Relaxed structures from a DFT study of an adlayer of NH3 on Pt(111)

They can include metastable forms and reference structures, such as a clean host or a free molecule. Learned potentials proposed many of the starting structures, and made any amorphous part.

A slab (H24N8Pt76), relaxed in rev-vdW-DF2 with the first 38 atoms held:
108
Lattice="12.1874 0 0 -6.0937 10.5546 0 0 0 22.5" pbc="T T F"
Pt 0 0 6
Pt 4.811 0.555 6
Pt 9.622 1.111 6
Pt 2.245 1.667 6
Pt 7.056 2.222 6
Pt -0.321 2.777 6
Pt 4.49 3.333 6
Pt 9.301 3.889 6
Pt 1.924 4.444 6
Pt 6.735 5 6
Pt -0.641 5.555 6
Pt 4.169 6.111 6
Pt -3.207 6.666 6
Pt 1.604 7.222 6
Pt 6.414 7.777 6
Pt -0.962 8.333 6
Pt 3.849 8.888 6
Pt -3.528 9.444 6
Pt 1.283 9.999 6
Pt 3.207 0.37 8.283
Pt 8.018 0.926 8.283
Pt 0.641 1.481 8.283
Pt 5.452 2.037 8.283
Pt 10.263 2.592 8.283
Pt 2.886 3.148 8.283
Pt 7.697 3.703 8.283
Pt 0.321 4.259 8.283
Pt 5.132 4.814 8.283
Pt -2.245 5.37 8.283
Pt 2.566 5.925 8.283
Pt 7.377 6.481 8.283
Pt 0 7.036 8.283
Pt 4.811 7.592 8.283
Pt -2.566 8.147 8.283
Pt 2.245 8.703 8.283
Pt -5.132 9.258 8.283
Pt -0.321 9.814 8.283
Pt 4.49 10.369 8.283
Pt 6.423 0.737 10.548
Pt 3.843 1.845 10.539
Pt 6.101 3.504 10.527
Pt -1.284 4.067 10.541
Pt 3.524 4.622 10.515
Pt 8.343 5.181 10.541
Pt 0.958 5.736 10.546
Pt 5.776 6.3 10.537
Pt 3.2 7.396 10.541
Pt 5.46 9.07 10.538
Pt -1.927 9.616 10.545
Pt 2.889 10.181 10.537
Pt 1.606 0.189 10.551
Pt 11.217 1.301 10.582
Pt 8.655 2.385 10.592
Pt 1.274 2.943 10.57
Pt -1.616 6.86 10.581
Pt -4.18 7.948 10.594
Pt 0.64 8.493 10.572
Pt 4.82 0.551 12.816
Pt 4.474 3.352 12.815
Pt 9.291 3.893 12.843
Pt 1.948 4.447 12.832
Pt 6.716 4.984 12.824
Pt -0.626 5.533 12.842
Pt 4.175 6.069 12.824
Pt 3.838 8.874 12.809
Pt 9.619 1.091 12.892
Pt 2.258 1.651 12.877
Pt 7.029 2.223 12.883
Pt -0.324 2.775 12.878
Pt -3.217 6.648 12.885
Pt 1.616 7.211 12.88
Pt 6.389 7.768 12.882
Pt -0.975 8.332 12.886
Pt -3.536 9.454 12.861
Pt 1.282 9.996 12.851
Pt 6.106 10.524 12.857
N 2.526 1.62 15.036
N 6.81 2.407 15.038
N -0.358 3.038 15.047
N 1.832 7.014 15.036
N 6.112 7.802 15.039
N 9.612 0.75 15.067
H 3.469 1.22 15.131
H 5.945 2.956 15.139
N -3.196 6.376 15.053
H 2.703 6.474 15.135
H 5.172 8.208 15.13
N -0.967 8.657 15.061
H 8.838 0.081 15.182
H -1.281 3.449 15.233
H 0.369 3.74 15.235
H 8.258 5.679 15.233
H -2.278 5.958 15.247
H -1.858 9.135 15.249
H -0.193 9.324 15.183
H 10.503 0.273 15.254
H 2.514 2.576 15.406
H 7.603 2.937 15.414
H 1.045 6.472 15.406
H 6.116 6.848 15.414
H 1.836 1.008 15.482
H 6.707 1.489 15.482
H 1.923 7.93 15.486
H 6.806 8.411 15.486
H -0.207 2.185 15.595
H -3.346 7.229 15.602
H 9.49 1.567 15.674
H -0.849 7.834 15.661

A slab (H24N8Pt76), relaxed in rev-vdW-DF2 with the first 38 atoms held:
108
Lattice="12.1874 0 0 -6.0937 10.5546 0 0 0 22.5" pbc="T T F"
Pt 0 0 6
Pt 4.811 0.555 6
Pt 9.622 1.111 6
Pt 2.245 1.667 6
Pt 7.056 2.222 6
Pt -0.321 2.777 6
Pt 4.49 3.333 6
Pt 9.301 3.889 6
Pt 1.924 4.444 6
Pt 6.735 5 6
Pt -0.641 5.555 6
Pt 4.169 6.111 6
Pt -3.207 6.666 6
Pt 1.604 7.222 6
Pt 6.414 7.777 6
Pt -0.962 8.333 6
Pt 3.849 8.888 6
Pt -3.528 9.444 6
Pt 1.283 9.999 6
Pt 3.207 0.37 8.283
Pt 8.018 0.926 8.283
Pt 0.641 1.481 8.283
Pt 5.452 2.037 8.283
Pt 10.263 2.592 8.283
Pt 2.886 3.148 8.283
Pt 7.697 3.703 8.283
Pt 0.321 4.259 8.283
Pt 5.132 4.814 8.283
Pt -2.245 5.37 8.283
Pt 2.566 5.925 8.283
Pt 7.377 6.481 8.283
Pt 0 7.036 8.283
Pt 4.811 7.592 8.283
Pt -2.566 8.147 8.283
Pt 2.245 8.703 8.283
Pt -5.132 9.258 8.283
Pt -0.321 9.814 8.283
Pt 4.49 10.369 8.283
Pt 1.607 0.178 10.542
Pt 6.414 0.746 10.543
Pt 11.235 1.304 10.537
Pt 3.849 1.856 10.548
Pt 8.654 2.408 10.541
Pt 1.277 2.975 10.544
Pt 8.342 5.189 10.537
Pt 0.647 8.508 10.532
Pt 5.459 9.068 10.522
Pt -1.935 9.628 10.54
Pt 2.886 10.184 10.519
Pt 6.094 3.502 10.602
Pt -1.274 4.068 10.551
Pt 3.549 4.626 10.594
Pt 0.975 5.749 10.561
Pt 5.771 6.292 10.551
Pt -1.605 6.848 10.56
Pt 3.204 7.388 10.587
Pt -4.151 7.956 10.582
Pt 4.828 0.538 12.834
Pt 9.638 1.096 12.824
Pt 2.231 1.686 12.815
Pt 9.303 3.883 12.831
Pt -0.638 5.558 12.838
Pt 6.406 7.805 12.844
Pt -0.959 8.358 12.835
Pt 3.867 8.945 12.811
Pt 1.296 10.001 12.812
Pt 6.086 10.55 12.835
Pt 7.076 2.225 12.888
Pt -0.327 2.785 12.873
Pt 4.475 3.343 12.899
Pt 1.905 4.45 12.873
Pt 6.754 5.02 12.852
Pt 4.183 6.157 12.902
Pt -3.198 6.659 12.882
Pt 1.589 7.235 12.9
Pt -3.526 9.479 12.874
N 7.357 2.013 15.04
N -0.369 2.715 15.024
N -3.145 6.435 15.037
N 1.372 7.361 15.047
N -3.599 9.667 15.032
H 8.327 1.669 15.087
H 4.446 1.974 15.114
N 4.307 2.994 15.059
N 4.338 6.199 15.053
H 2.309 0.112 15.178
H -3.034 5.42 15.156
H 5.297 5.879 15.233
H 0.529 7.94 15.152
H 3.877 9.46 15.181
H -0.425 1.727 15.291
H -1.201 3.23 15.329
H 3.333 3.21 15.3
H 6.719 1.302 15.411
H 0.49 3.154 15.369
H 1.189 6.417 15.401
H -2.335 6.93 15.421
H 4.205 7.147 15.439
H -4.38 9.109 15.391
H -2.697 9.405 15.443
H 7.276 2.913 15.524
H 3.654 5.555 15.462
H 8.158 6.744 15.451
H 2.17 7.809 15.52
H 4.967 3.492 15.667
N 3.783 9.124 16.165
H 4.696 9.281 16.603
H 3.126 9.762 16.625

A slab (H24N8Pt76), relaxed in rev-vdW-DF2 with the first 38 atoms held:
108
Lattice="12.1874 0 0 -6.0937 10.5546 0 0 0 22.5" pbc="T T F"
Pt 0 0 6
Pt 4.811 0.555 6
Pt 9.622 1.111 6
Pt 2.245 1.667 6
Pt 7.056 2.222 6
Pt -0.321 2.777 6
Pt 4.49 3.333 6
Pt 9.301 3.889 6
Pt 1.924 4.444 6
Pt 6.735 5 6
Pt -0.641 5.555 6
Pt 4.169 6.111 6
Pt -3.207 6.666 6
Pt 1.604 7.222 6
Pt 6.414 7.777 6
Pt -0.962 8.333 6
Pt 3.849 8.888 6
Pt -3.528 9.444 6
Pt 1.283 9.999 6
Pt 3.207 0.37 8.283
Pt 8.018 0.926 8.283
Pt 0.641 1.481 8.283
Pt 5.452 2.037 8.283
Pt 10.263 2.592 8.283
Pt 2.886 3.148 8.283
Pt 7.697 3.703 8.283
Pt 0.321 4.259 8.283
Pt 5.132 4.814 8.283
Pt -2.245 5.37 8.283
Pt 2.566 5.925 8.283
Pt 7.377 6.481 8.283
Pt 0 7.036 8.283
Pt 4.811 7.592 8.283
Pt -2.566 8.147 8.283
Pt 2.245 8.703 8.283
Pt -5.132 9.258 8.283
Pt -0.321 9.814 8.283
Pt 4.49 10.369 8.283
Pt 1.61 0.184 10.527
Pt 1.292 2.957 10.541
Pt -1.267 4.068 10.546
Pt 3.55 4.625 10.545
Pt 8.333 5.172 10.543
Pt -1.594 6.843 10.507
Pt 5.46 9.069 10.548
Pt -1.912 9.626 10.531
Pt 2.897 10.19 10.54
Pt 6.413 0.741 10.557
Pt 11.221 1.31 10.579
Pt 3.873 1.845 10.574
Pt 8.664 2.4 10.559
Pt 6.089 3.528 10.594
Pt 0.977 5.747 10.55
Pt 5.793 6.302 10.601
Pt 3.208 7.4 10.551
Pt -4.177 7.957 10.55
Pt 0.659 8.511 10.55
Pt 0.041 0.006 12.842
Pt 2.243 1.645 12.837
Pt 9.334 3.897 12.838
Pt 1.945 4.453 12.817
Pt -0.634 5.568 12.84
Pt -3.143 6.676 12.799
Pt -0.951 8.302 12.825
Pt 3.87 8.885 12.829
Pt -3.506 9.45 12.813
Pt 1.295 9.989 12.84
Pt 4.839 0.534 12.881
Pt 9.635 1.094 12.88
Pt 7.09 2.204 12.863
Pt -0.287 2.799 12.876
Pt 4.513 3.348 12.891
Pt 6.797 5.005 12.905
Pt 4.177 6.121 12.87
Pt 1.626 7.224 12.88
Pt 6.438 7.795 12.903
N 4.805 0.201 15.036
N 9.476 0.946 15.037
N -0.149 2.964 15.034
N 1.546 7.237 15.029
N 6.432 8.045 15.048
H 3.318 2.72 15.123
N 4.137 3.34 15.053
N 6.937 4.912 15.058
H -1.11 9.742 15.09
H 8.66 0.333 15.163
H 0.626 3.625 15.171
H 7.147 3.924 15.242
H -2.681 7.022 15.169
H 6.493 9.066 15.153
H 3.849 4.299 15.284
H 0.676 6.767 15.3
H 1.544 8.219 15.325
H 3.873 0.408 15.409
H 10.318 0.503 15.419
H 9.294 1.867 15.447
H 0.079 2.054 15.446
H -1.019 3.363 15.4
H 7.695 5.507 15.429
H 2.371 6.742 15.38
H 5.526 7.716 15.398
H 5.55 0.719 15.511
H 6.044 5.182 15.48
H 7.225 7.591 15.524
H 4.902 3.018 15.654
N -3.008 6.896 16.152
H -2.4 6.175 16.554
H -2.791 7.768 16.645

A slab (H24N8Pt76), relaxed in rev-vdW-DF2 with the first 38 atoms held:
108
Lattice="12.1874 0 0 -6.0937 10.5546 0 0 0 22.5" pbc="T T F"
Pt 0 0 6
Pt 4.811 0.555 6
Pt 9.622 1.111 6
Pt 2.245 1.667 6
Pt 7.056 2.222 6
Pt -0.321 2.777 6
Pt 4.49 3.333 6
Pt 9.301 3.889 6
Pt 1.924 4.444 6
Pt 6.735 5 6
Pt -0.641 5.555 6
Pt 4.169 6.111 6
Pt -3.207 6.666 6
Pt 1.604 7.222 6
Pt 6.414 7.777 6
Pt -0.962 8.333 6
Pt 3.849 8.888 6
Pt -3.528 9.444 6
Pt 1.283 9.999 6
Pt 3.207 0.37 8.283
Pt 8.018 0.926 8.283
Pt 0.641 1.481 8.283
Pt 5.452 2.037 8.283
Pt 10.263 2.592 8.283
Pt 2.886 3.148 8.283
Pt 7.697 3.703 8.283
Pt 0.321 4.259 8.283
Pt 5.132 4.814 8.283
Pt -2.245 5.37 8.283
Pt 2.566 5.925 8.283
Pt 7.377 6.481 8.283
Pt 0 7.036 8.283
Pt 4.811 7.592 8.283
Pt -2.566 8.147 8.283
Pt 2.245 8.703 8.283
Pt -5.132 9.258 8.283
Pt -0.321 9.814 8.283
Pt 4.49 10.369 8.283
Pt 1.616 0.18 10.548
Pt 6.406 0.737 10.543
Pt 11.235 1.302 10.533
Pt 3.851 1.841 10.55
Pt 8.657 2.404 10.521
Pt -1.281 4.064 10.546
Pt 3.516 4.628 10.539
Pt 8.333 5.184 10.537
Pt 5.782 6.279 10.547
Pt -1.6 6.854 10.541
Pt 5.446 9.067 10.547
Pt 2.891 10.161 10.537
Pt 1.274 2.972 10.587
Pt 6.096 3.52 10.554
Pt 0.962 5.733 10.562
Pt 3.213 7.411 10.552
Pt -4.16 7.97 10.553
Pt 0.625 8.514 10.555
Pt -1.925 9.627 10.647
Pt 12.173 0 12.815
Pt 9.595 1.113 12.792
Pt 7.088 2.223 12.844
Pt 4.492 3.343 12.82
Pt 9.294 3.883 12.825
Pt -0.659 5.531 12.841
Pt 4.179 6.119 12.842
Pt -3.203 6.645 12.833
Pt 1.616 7.223 12.833
Pt 6.401 7.766 12.827
Pt 1.286 10.007 12.831
Pt 4.821 0.582 12.902
Pt 2.248 1.664 12.853
Pt -0.344 2.747 12.889
Pt 1.934 4.459 12.884
Pt 6.728 5 12.874
Pt -0.943 8.31 12.91
Pt 3.843 8.898 12.896
Pt -3.559 9.43 12.907
N -0.535 2.635 15.042
N 2.122 4.59 15.037
N 6.827 4.978 15.023
N 3.874 8.897 15.04
N 5.012 0.881 15.058
H 5.855 1.473 15.103
H -0.87 6.919 15.094
N -0.787 7.948 15.073
N -3.93 9.405 15.066
H -4.867 9.833 15.107
H 8.522 1.256 15.185
H 2.915 5.234 15.16
H 10.938 1.928 15.257
H 6.832 3.997 15.319
H 7.708 5.44 15.274
H 3.127 8.26 15.335
H 4.786 8.52 15.314
H 4.196 1.416 15.377
H -0.842 3.555 15.377
H 2.353 3.667 15.419
H 6.016 5.482 15.393
H 0.161 8.222 15.356
H -3.986 8.423 15.36
H 3.726 9.839 15.434
H 0.359 2.354 15.453
H 1.273 4.985 15.452
H 5.157 0.033 15.614
H -3.282 9.942 15.649
H -1.499 8.364 15.683
N 8.808 1.083 16.171
H 8.043 0.561 16.61
H 8.836 1.998 16.631

A slab (H27N9Pt76), relaxed in rev-vdW-DF2 with the first 38 atoms held:
112
Lattice="12.1874 0 0 -6.0937 10.5546 0 0 0 22.5" pbc="T T F"
Pt 0 0 6
Pt 4.811 0.555 6
Pt 9.622 1.111 6
Pt 2.245 1.667 6
Pt 7.056 2.222 6
Pt -0.321 2.777 6
Pt 4.49 3.333 6
Pt 9.301 3.889 6
Pt 1.924 4.444 6
Pt 6.735 5 6
Pt -0.641 5.555 6
Pt 4.169 6.111 6
Pt -3.207 6.666 6
Pt 1.604 7.222 6
Pt 6.414 7.777 6
Pt -0.962 8.333 6
Pt 3.849 8.888 6
Pt -3.528 9.444 6
Pt 1.283 9.999 6
Pt 3.207 0.37 8.283
Pt 8.018 0.926 8.283
Pt 0.641 1.481 8.283
Pt 5.452 2.037 8.283
Pt 10.263 2.592 8.283
Pt 2.886 3.148 8.283
Pt 7.697 3.703 8.283
Pt 0.321 4.259 8.283
Pt 5.132 4.814 8.283
Pt -2.245 5.37 8.283
Pt 2.566 5.925 8.283
Pt 7.377 6.481 8.283
Pt 0 7.036 8.283
Pt 4.811 7.592 8.283
Pt -2.566 8.147 8.283
Pt 2.245 8.703 8.283
Pt -5.132 9.258 8.283
Pt -0.321 9.814 8.283
Pt 4.49 10.369 8.283
Pt 1.592 0.185 10.546
Pt 6.41 0.744 10.54
Pt 3.834 1.842 10.541
Pt 6.095 3.514 10.536
Pt -1.292 4.062 10.543
Pt 3.524 4.628 10.539
Pt 8.335 5.189 10.548
Pt -1.617 6.845 10.532
Pt 0.652 8.499 10.532
Pt 5.446 9.068 10.54
Pt -1.936 9.626 10.516
Pt 2.886 10.182 10.54
Pt 11.209 1.308 10.581
Pt 8.646 2.392 10.592
Pt 1.275 2.942 10.573
Pt 0.965 5.741 10.553
Pt 5.761 6.303 10.578
Pt 3.203 7.382 10.598
Pt -4.183 7.946 10.571
Pt 4.8 0.52 12.837
Pt 4.463 3.322 12.806
Pt 6.731 4.974 12.85
Pt -0.649 5.554 12.81
Pt -0.996 8.356 12.796
Pt 3.821 8.899 12.839
Pt -3.524 9.453 12.836
Pt 1.248 9.992 12.827
Pt 6.094 10.537 12.842
Pt 9.591 1.099 12.887
Pt 2.24 1.663 12.88
Pt 7.01 2.219 12.877
Pt -0.353 2.781 12.886
Pt 9.275 3.904 12.859
Pt 1.909 4.449 12.851
Pt 4.133 6.104 12.9
Pt -3.21 6.657 12.872
Pt 1.537 7.241 12.908
Pt 6.391 7.775 12.876
N 2.445 1.477 15.04
N 6.795 2.288 15.039
N -2.957 6.622 15.03
N 9.645 0.798 15.059
H 3.334 0.97 15.149
N -0.355 3.117 15.059
N 4.258 5.678 15.088
N 1.503 7.317 15.051
N 6.332 8.049 15.05
H 8.941 0.071 15.236
H 10.581 0.405 15.223
H 5.833 2.627 15.168
H -1.253 3.583 15.241
H 0.41 3.795 15.181
H 3.558 4.933 15.208
H 5.198 5.262 15.157
H -1.97 6.36 15.154
H 5.382 8.403 15.223
H 7.01 8.801 15.229
H -0.828 9.501 15.215
H 2.384 7.769 15.317
H 1.672 0.907 15.4
H 6.895 1.351 15.441
H 7.467 2.96 15.424
H 8.617 5.909 15.436
H 1.466 6.353 15.398
H -3.122 7.555 15.418
H 0.712 7.869 15.437
H 2.498 2.396 15.493
H 9.48 1.631 15.634
H 6.533 7.217 15.615
H -0.227 2.299 15.664
H 4.128 6.421 15.783
N -0.628 9.211 16.193
H -1.531 9.017 16.637
H -0.241 10.028 16.677

A slab (H27N9Pt76), relaxed in rev-vdW-DF2 with the first 38 atoms held:
112
Lattice="12.1874 0 0 -6.0937 10.5546 0 0 0 22.5" pbc="T T F"
Pt 0 0 6
Pt 4.811 0.555 6
Pt 9.622 1.111 6
Pt 2.245 1.667 6
Pt 7.056 2.222 6
Pt -0.321 2.777 6
Pt 4.49 3.333 6
Pt 9.301 3.889 6
Pt 1.924 4.444 6
Pt 6.735 5 6
Pt -0.641 5.555 6
Pt 4.169 6.111 6
Pt -3.207 6.666 6
Pt 1.604 7.222 6
Pt 6.414 7.777 6
Pt -0.962 8.333 6
Pt 3.849 8.888 6
Pt -3.528 9.444 6
Pt 1.283 9.999 6
Pt 3.207 0.37 8.283
Pt 8.018 0.926 8.283
Pt 0.641 1.481 8.283
Pt 5.452 2.037 8.283
Pt 10.263 2.592 8.283
Pt 2.886 3.148 8.283
Pt 7.697 3.703 8.283
Pt 0.321 4.259 8.283
Pt 5.132 4.814 8.283
Pt -2.245 5.37 8.283
Pt 2.566 5.925 8.283
Pt 7.377 6.481 8.283
Pt 0 7.036 8.283
Pt 4.811 7.592 8.283
Pt -2.566 8.147 8.283
Pt 2.245 8.703 8.283
Pt -5.132 9.258 8.283
Pt -0.321 9.814 8.283
Pt 4.49 10.369 8.283
Pt 6.415 0.731 10.52
Pt 3.846 1.842 10.513
Pt 1.269 2.963 10.534
Pt 6.11 3.523 10.539
Pt 3.53 4.629 10.528
Pt 3.208 7.405 10.543
Pt 0.652 8.502 10.538
Pt 5.454 9.068 10.522
Pt 1.597 0.176 10.552
Pt 11.212 1.306 10.591
Pt 8.665 2.402 10.563
Pt -1.284 4.067 10.561
Pt 8.333 5.2 10.596
Pt 0.965 5.747 10.556
Pt 5.792 6.28 10.559
Pt -1.615 6.842 10.556
Pt -4.153 7.969 10.608
Pt -1.94 9.623 10.563
Pt 2.892 10.186 10.554
Pt 4.826 0.581 12.826
Pt 2.263 1.687 12.811
Pt 7.039 2.198 12.828
Pt 4.474 3.309 12.789
Pt 1.957 4.444 12.84
Pt -0.631 5.55 12.839
Pt 4.163 6.103 12.831
Pt 6.371 7.784 12.832
Pt -0.943 8.345 12.821
Pt 3.864 8.882 12.836
Pt 1.251 9.999 12.837
Pt 6.092 10.53 12.842
Pt 9.6 1.092 12.893
Pt -0.299 2.784 12.884
Pt 9.3 3.875 12.861
Pt 6.697 4.974 12.925
Pt -3.199 6.66 12.917
Pt 1.605 7.223 12.877
Pt -3.521 9.468 12.925
N 9.387 0.938 15.045
N -0.089 2.865 15.035
N 1.71 7.211 15.029
H 2.169 0.162 15.13
N 6.608 4.77 15.053
N -2.996 6.683 15.07
N -3.584 9.75 15.053
H 8.452 0.527 15.161
H 0.833 3.295 15.183
H 5.862 7.85 15.249
H -0.426 9.601 15.187
H 7.33 4.079 15.285
H 3.344 4.258 15.292
H -2.743 5.726 15.333
H 2.643 6.861 15.269
H -2.202 7.304 15.264
H 10.104 0.297 15.403
H -0.102 1.918 15.426
H -0.827 3.459 15.426
H 5.685 4.42 15.379
H 0.974 6.591 15.381
H 1.586 8.173 15.357
H 9.424 1.859 15.491
H 6.8 5.662 15.518
H -4.266 9.118 15.481
H -2.655 9.682 15.517
H -3.838 6.999 15.574
H 3.921 2.815 15.726
N 3.876 3.791 16.046
N -0.775 9.815 16.141
N 6.175 7.691 16.232
H 5.51 0.259 16.271
H 5.49 7.048 16.645
H 6.045 8.582 16.723
H -0.206 9.304 16.822
H 3.316 3.814 16.903

A slab (H27N9Pt76), relaxed in rev-vdW-DF2 with the first 38 atoms held:
112
Lattice="12.1874 0 0 -6.0937 10.5546 0 0 0 22.5" pbc="T T F"
Pt 0 0 6
Pt 4.811 0.555 6
Pt 9.622 1.111 6
Pt 2.245 1.667 6
Pt 7.056 2.222 6
Pt -0.321 2.777 6
Pt 4.49 3.333 6
Pt 9.301 3.889 6
Pt 1.924 4.444 6
Pt 6.735 5 6
Pt -0.641 5.555 6
Pt 4.169 6.111 6
Pt -3.207 6.666 6
Pt 1.604 7.222 6
Pt 6.414 7.777 6
Pt -0.962 8.333 6
Pt 3.849 8.888 6
Pt -3.528 9.444 6
Pt 1.283 9.999 6
Pt 3.207 0.37 8.283
Pt 8.018 0.926 8.283
Pt 0.641 1.481 8.283
Pt 5.452 2.037 8.283
Pt 10.263 2.592 8.283
Pt 2.886 3.148 8.283
Pt 7.697 3.703 8.283
Pt 0.321 4.259 8.283
Pt 5.132 4.814 8.283
Pt -2.245 5.37 8.283
Pt 2.566 5.925 8.283
Pt 7.377 6.481 8.283
Pt 0 7.036 8.283
Pt 4.811 7.592 8.283
Pt -2.566 8.147 8.283
Pt 2.245 8.703 8.283
Pt -5.132 9.258 8.283
Pt -0.321 9.814 8.283
Pt 4.49 10.369 8.283
Pt 6.404 0.729 10.538
Pt 3.844 1.832 10.539
Pt 1.268 2.959 10.533
Pt 6.097 3.519 10.545
Pt 3.518 4.624 10.522
Pt 5.779 6.275 10.547
Pt 3.197 7.404 10.539
Pt 0.637 8.5 10.543
Pt 5.447 9.068 10.52
Pt 2.886 10.184 10.546
Pt 1.593 0.173 10.553
Pt 11.214 1.305 10.584
Pt 8.665 2.395 10.55
Pt -1.288 4.065 10.555
Pt 8.328 5.19 10.583
Pt 0.96 5.744 10.555
Pt -1.616 6.848 10.553
Pt -4.157 7.959 10.59
Pt -1.936 9.636 10.601
Pt 2.228 1.673 12.83
Pt 7.052 2.214 12.82
Pt 4.451 3.326 12.799
Pt 1.938 4.432 12.846
Pt -0.645 5.533 12.828
Pt 4.143 6.098 12.823
Pt 6.349 7.766 12.82
Pt 3.848 8.867 12.837
Pt 1.258 9.976 12.827
Pt 6.07 10.519 12.847
Pt 4.801 0.551 12.887
Pt 9.586 1.081 12.88
Pt -0.318 2.768 12.882
Pt 9.291 3.862 12.86
Pt 6.682 4.968 12.909
Pt -3.216 6.639 12.902
Pt 1.587 7.207 12.873
Pt -0.957 8.317 12.864
Pt -3.572 9.421 12.901
N 5.043 0.819 15.036
N 9.459 0.897 15.037
N -0.117 2.9 15.038
N 6.605 4.854 15.048
N 1.661 7.242 15.026
H 5.835 1.479 15.069
N -2.93 6.578 15.068
N -3.725 9.598 15.057
H 2.088 0.025 15.18
H 8.622 0.317 15.179
H 0.756 3.429 15.163
H 3.443 4.37 15.188
H -2.053 7.101 15.193
H 5.705 7.86 15.234
H 7.298 4.143 15.308
H -2.76 5.589 15.284
H 2.627 7.474 15.281
H 1.007 7.966 15.339
H 10.293 0.4 15.367
H -0.025 1.964 15.446
H -0.91 3.42 15.428
H 5.669 4.581 15.4
H 1.388 6.315 15.367
H -4.453 8.978 15.439
H 4.213 1.252 15.453
H 9.342 1.814 15.479
H 6.848 5.761 15.454
H -2.827 9.419 15.515
H -0.791 10.494 15.493
H -3.686 6.966 15.646
N 3.773 4.381 16.174
N 6.04 7.819 16.221
H 3.424 3.522 16.61
H 3.297 5.159 16.643
H 5.503 7.074 16.679
H 5.733 8.694 16.659

A slab (H27N9Pt76), relaxed in rev-vdW-DF2 with the first 38 atoms held:
112
Lattice="12.1874 0 0 -6.0937 10.5546 0 0 0 22.5" pbc="T T F"
Pt 0 0 6
Pt 4.811 0.555 6
Pt 9.622 1.111 6
Pt 2.245 1.667 6
Pt 7.056 2.222 6
Pt -0.321 2.777 6
Pt 4.49 3.333 6
Pt 9.301 3.889 6
Pt 1.924 4.444 6
Pt 6.735 5 6
Pt -0.641 5.555 6
Pt 4.169 6.111 6
Pt -3.207 6.666 6
Pt 1.604 7.222 6
Pt 6.414 7.777 6
Pt -0.962 8.333 6
Pt 3.849 8.888 6
Pt -3.528 9.444 6
Pt 1.283 9.999 6
Pt 3.207 0.37 8.283
Pt 8.018 0.926 8.283
Pt 0.641 1.481 8.283
Pt 5.452 2.037 8.283
Pt 10.263 2.592 8.283
Pt 2.886 3.148 8.283
Pt 7.697 3.703 8.283
Pt 0.321 4.259 8.283
Pt 5.132 4.814 8.283
Pt -2.245 5.37 8.283
Pt 2.566 5.925 8.283
Pt 7.377 6.481 8.283
Pt 0 7.036 8.283
Pt 4.811 7.592 8.283
Pt -2.566 8.147 8.283
Pt 2.245 8.703 8.283
Pt -5.132 9.258 8.283
Pt -0.321 9.814 8.283
Pt 4.49 10.369 8.283
Pt 1.593 0.178 10.541
Pt 8.66 2.392 10.54
Pt 1.285 2.958 10.549
Pt 8.334 5.176 10.544
Pt -1.598 6.835 10.539
Pt 3.21 7.394 10.534
Pt -4.172 7.953 10.519
Pt 0.641 8.509 10.518
Pt -1.922 9.638 10.541
Pt 2.881 10.184 10.543
Pt 6.401 0.734 10.561
Pt 11.216 1.275 10.58
Pt 3.857 1.842 10.555
Pt 6.092 3.523 10.552
Pt -1.276 4.07 10.55
Pt 3.521 4.634 10.589
Pt 0.954 5.717 10.605
Pt 5.77 6.275 10.576
Pt 5.453 9.069 10.558
Pt 2.247 1.649 12.819
Pt 7.04 2.207 12.833
Pt 9.303 3.87 12.819
Pt -3.223 6.682 12.827
Pt 1.595 7.257 12.83
Pt 6.435 7.782 12.845
Pt -0.96 8.321 12.813
Pt 3.841 8.883 12.828
Pt -3.519 9.402 12.819
Pt 1.273 9.969 12.838
Pt 4.798 0.527 12.909
Pt 9.595 1.106 12.877
Pt -0.33 2.768 12.857
Pt 4.499 3.297 12.867
Pt 1.922 4.422 12.894
Pt 6.743 4.979 12.88
Pt -0.662 5.555 12.905
Pt 4.158 6.112 12.889
Pt -6.079 10.541 12.88
N 4.851 0.525 15.05
N 9.381 1.109 15.034
N 6.978 4.88 15.035
N -0.934 5.593 15.046
N -5.839 10.484 15.036
N 1.929 4.203 15.055
H 7.884 4.405 15.14
H -1.897 5.947 15.124
N 4.165 6.475 15.06
H 8.445 1.509 15.18
H 1.211 3.493 15.239
H 3.289 6.976 15.244
H 4.952 7.129 15.167
H 0.98 8.102 15.226
H -2.833 8.305 15.236
H -4.87 10.165 15.152
H 5.846 0.497 15.297
H 4.444 1.417 15.346
H 2.853 3.816 15.281
H 9.409 0.141 15.371
H 0.148 0.874 15.42
H 6.231 4.31 15.444
H -0.909 4.629 15.392
H 7.025 5.824 15.432
H 10.094 1.702 15.468
H -0.281 6.222 15.55
H 5.696 9.813 15.456
H -1.743 10.281 15.477
H 1.738 5.07 15.569
H 4.27 5.664 15.678
N 0.74 7.865 16.21
N -2.679 8.567 16.231
H -0.038 8.488 16.456
H -2.223 7.769 16.684
H -3.607 8.645 16.657
H 1.533 8.151 16.791
